Relaxed structures from a DFT study of a free-standing (100) film of 2 cation layers cut from antipolar orthorhombic (Pbca) HfO2; indexed on a 10.0 × 5.2 × 5.0 Å cell, bare

They can include metastable forms, forms that only their symmetry keeps from distorting, and reference structures, such as a clean host or a free molecule. Many lattices were held, and may come from another functional. Learned potentials proposed many of the starting structures, and made any amorphous part.

A film (4 Hf and 8 O atoms), relaxed in r2SCAN+rVV10:
12
Lattice="5.0416 0 0 0 5.2154 0 0 0 18.1" pbc="T T F"
O 2.081 3.427 6.98
O 4.602 4.395 6.98
Hf 3.72 2.982 7.984
Hf 1.199 4.84 7.984
O 2.439 1.238 8.647
O 4.96 1.369 8.648
O 0.084 3.845 9.452
O 2.605 3.976 9.453
Hf 3.845 0.374 10.116
Hf 1.324 2.232 10.116
O 0.442 0.819 11.12
O 2.963 1.787 11.12
